Relaxed surfaces of Zr4SiC2 (Cmcm)

Miller indices refer to the conventional cell with roughly a = 3.4 Å, b = 11.3 Å, c = 11.7 Å. A slab's termination, or an adsorbate's site, needn't be the most stable one. Unless it was free, the lattice is the bulk crystal's, which may come from another functional.

A (133) slab (20 C, 10 Si and 40 Zr atoms), relaxed in r2SCAN with the first 28 atoms held:
70
Lattice="7.6354 0 0 -0.6358 13.9589 0 0 0 26.1405" pbc="T T F"
Zr 6.083 10.599 11.018
C 0.674 11.225 11.076
Zr 2.824 3.498 11.204
Zr 3.75 6.447 11.343
Zr 2.969 11.952 11.273
C 5.264 12.678 11.471
Zr -0.145 13.305 11.529
C 0.597 3.806 11.753
Si 2.711 0.894 12.179
Zr 5.363 0.84 12.261
Zr 5.938 4.281 12.337
Zr 6.513 7.722 12.412
Si 1.529 7.669 12.494
C 3.643 4.756 12.921
Zr 3.75 9.216 13.144
C 5.977 9.843 13.202
Zr 0.491 2.116 13.33
Zr 0.636 10.569 13.4
Zr 1.416 5.064 13.47
C 2.93 11.296 13.597
Zr 5.157 11.923 13.656
C 5.899 2.423 13.879
Si -0.258 13.47 14.305
Zr 2.394 13.417 14.388
Zr 3.605 2.899 14.463
Zr 4.18 6.339 14.538
Si 6.832 6.286 14.621
C 1.31 3.374 15.047
C 4.848 6.58 7.826
Zr 3.638 10.701 8.241
Si 6.168 10.815 8.19
Zr 2.797 6.994 8.345
C 3.021 12.643 8.93
Zr 4.984 4.86 9.021
C 0.698 7.445 8.961
Zr 6.129 7.819 8.98
Zr 0.758 11.99 8.956
Zr 5.295 13.316 9.335
C 0.652 0.119 9.377
Zr 2.844 0.658 9.458
C 2.87 5.257 9.668
Si 5.079 2.232 9.901
Zr 0.054 2.179 10.179
Si 3.892 9.041 10.285
Zr 1.216 9.132 10.264
Zr 0.618 5.758 10.373
C 5.935 6.104 10.692
Zr 1.381 7.851 15.199
C 3.644 8.453 15.299
Zr 5.824 0.697 15.447
Zr 5.936 9.2 15.467
Zr 6.68 3.717 15.577
C 0.572 9.928 15.712
Zr 2.822 10.528 15.786
C 3.657 1.037 16.138
Zr 1.25 1.505 16.407
Si 5.034 11.968 16.394
Zr 0.058 11.967 16.488
Zr 1.845 5.005 16.615
Si 4.464 4.934 16.887
C 6.606 2.006 16.996
Zr 6.695 6.537 17.336
C 1.25 7.07 17.395
Zr 3.581 7.846 17.439
Zr 2.835 13.225 17.522
Zr 4.587 2.379 17.66
C 5.873 8.503 17.842
Zr 0.501 9.172 17.819
Zr 5.27 10.447 18.505
Si 2.699 10.449 18.604

A (013) slab (24 C, 12 Si and 48 Zr atoms), relaxed in r2SCAN with the first 48 atoms held:
84
Lattice="3.4463 0 0 0 35.6895 0 0 0 29.5539" pbc="T T F"
Zr 1.723 19.116 11.847
C 0 25.838 11.842
Si 1.723 1.659 11.982
Zr 1.723 32.851 12.169
C 0 13.772 12.33
Zr 1.723 15.315 12.276
Zr 1.723 12.089 12.505
Zr 0 29.933 12.505
Zr 1.723 8.862 12.733
C 0 10.406 12.679
Zr 1.723 27.016 12.841
Si 1.723 22.518 13.028
Zr 1.723 5.061 13.162
C 0 34.029 13.168
Zr 0 24.425 13.69
C 1.723 31.146 13.684
Si 0 6.968 13.824
Zr 0 2.47 14.011
Zr 0 20.624 14.119
C 1.723 19.08 14.173
Zr 0 17.397 14.347
Zr 1.723 35.242 14.347
C 1.723 15.714 14.522
Zr 0 14.17 14.576
Zr 0 32.325 14.683
Si 0 27.827 14.871
C 1.723 3.648 15.01
Zr 0 10.37 15.005
C 0 0.765 15.527
Zr 1.723 29.733 15.532
Si 1.723 12.276 15.667
Zr 1.723 7.779 15.854
C 0 24.389 16.015
Zr 1.723 25.933 15.961
Zr 0 4.861 16.19
Zr 1.723 22.706 16.19
Zr 1.723 19.479 16.419
C 0 21.023 16.364
Zr 1.723 1.944 16.526
Si 1.723 33.136 16.713
Zr 1.723 15.679 16.848
C 0 8.957 16.853
C 1.723 6.074 17.37
Zr 0 35.042 17.375
Si 0 17.585 17.509
Zr 0 13.087 17.697
Zr 0 31.242 17.804
C 1.723 29.698 17.858
Si 0 6.586 7.775
Zr 1.723 8.462 8.341
Zr 1.723 4.641 8.537
C 0 3.039 8.736
Zr 1.723 1.473 9.037
Zr 1.723 34.038 9.02
C 0 35.457 8.952
Si 1.723 11.907 9.464
Zr 1.723 30.14 9.629
Zr 0 13.788 10.153
Si 0 32.089 10.188
Zr 0 27.508 10.314
Zr 0 10.055 10.421
C 1.723 8.44 10.521
Zr 0 6.776 10.688
C 1.723 5.077 10.793
Zr 0 3.578 10.914
Zr 1.723 24.661 11.011
Si 0 17.185 11.275
C 1.723 28.7 11.262
Zr 0 35.392 11.333
Zr 0 28.048 17.81
Zr 1.723 10.219 17.933
C 1.723 26.452 18.122
Zr 0 7.223 18.32
Zr 0 24.864 18.313
Zr 0 20.988 18.746
C 1.723 14.22 18.76
Si 1.723 22.949 19.088
C 0 11.406 19.222
Zr 1.723 18.369 19.501
Zr 0 15.437 19.829
Zr 1.723 12.482 20.184
C 0 19.251 20.477
C 1.723 16.709 21.081
Zr 0 17.78 21.96

A (025) slab (20 C, 10 Si and 40 Zr atoms), relaxed in r2SCAN with the first 33 atoms held:
70
Lattice="3.4463 0 0 1.7231 30.4366 0 0 0 27.805" pbc="T T F"
Zr 1.723 18.117 11.662
C 1.723 27.735 11.723
C 3.446 12.753 11.821
Zr 1.723 7.828 11.926
Zr 1.723 11.062 11.894
Zr 1.723 14.297 11.861
C 3.446 9.372 11.966
Zr 1.723 4.008 12.125
C 3.446 24.826 12.064
Zr 3.446 1.37 12.815
Si 3.446 5.871 12.901
Si 1.723 21.441 13.047
Zr 3.446 28.874 12.974
Zr 1.723 25.942 13.133
Zr 3.446 23.304 13.823
C 1.723 2.486 13.884
C 1.723 17.94 13.982
Zr 3.446 19.485 14.021
Zr 3.446 13.015 14.087
C 1.723 14.559 14.126
Zr 3.446 16.25 14.054
C 1.723 30.014 14.225
Zr 3.446 9.195 14.285
Zr 1.723 6.558 14.976
Zr 3.446 3.625 15.135
Si 1.723 11.058 15.061
Si 3.446 26.629 15.208
Zr 1.723 0.693 15.293
C 3.446 7.673 16.044
Zr 1.723 28.492 15.984
C 3.446 23.128 16.143
Zr 1.723 21.437 16.215
Zr 1.723 24.672 16.182
C 3.446 2.397 7.542
Zr 1.723 3.82 7.544
Zr 3.446 28.002 7.577
C 1.723 29.445 7.584
Zr 1.723 0.654 7.845
Zr 3.446 24.033 7.939
Zr 1.723 21.39 8.533
Si 1.723 25.965 8.617
C 3.446 22.501 9.513
C 1.723 4.206 9.745
C 1.723 7.621 9.679
Zr 3.446 9.059 9.704
Zr 3.446 2.645 9.809
Zr 3.446 5.866 9.855
C 1.723 19.877 10.039
Zr 1.723 29.222 9.961
Zr 3.446 26.621 10.643
Si 1.723 0.673 10.741
Zr 1.723 23.77 10.774
Zr 3.446 20.799 11.011
Si 3.446 16.219 11.17
C 1.723 4.757 16.345
Zr 1.723 18.25 16.329
C 3.446 19.846 16.282
Zr 1.723 14.387 16.383
Zr 3.446 11.705 17.125
Si 3.446 16.275 17.178
Si 3.446 1.457 17.26
Zr 1.723 8.821 17.29
Zr 3.446 5.896 17.47
Zr 1.723 3.325 17.995
C 1.723 12.922 18.231
C 3.446 9.971 18.608
Zr 3.446 14.013 19.071
Si 1.723 6.58 19.425
Zr 1.723 11.114 19.619
Zr 3.446 8.439 20.167
